Relaxed surfaces of PbI3Na (P3m1)

Miller indices refer to the conventional cell with roughly a = 4.6 Å, c = 10.7 Å. A slab's termination, or an adsorbate's site, needn't be the most stable one. Unless it was free, the lattice is the bulk crystal's, which may come from another functional.

A (10-12) slab (15 I, 5 Na and 5 Pb atoms), relaxed in r2SCAN+rVV10 with the first 10 atoms held:
25
Lattice="4.6984 0 0 0 13.1412 0 0 0 30.7127" pbc="T T F"
I 0 3.292 13.606
Pb 2.349 5.462 13.589
I 0 7.815 13.718
I 0 12.299 13.8
Na 2.349 10.526 14.128
I 2.349 0.772 16.801
Pb 0 2.942 16.784
I 2.349 5.295 16.913
I 2.349 9.779 16.995
Na 0 8.006 17.323
I 0 6.254 7.354
Na 2.349 4.164 7.826
I 2.349 1.516 9.401
Pb 0 7.794 10.146
I 2.349 9.925 10.276
I 2.349 5.511 10.598
Na 0 0.368 10.983
Pb 2.349 0.473 20.056
I 0 2.858 20.076
I 0 11.42 20.078
Na 2.349 5.399 20.23
I 0 7.181 20.275
I 2.349 0.661 23.181
I 2.349 9.331 23.189
Pb 0 11.355 23.158
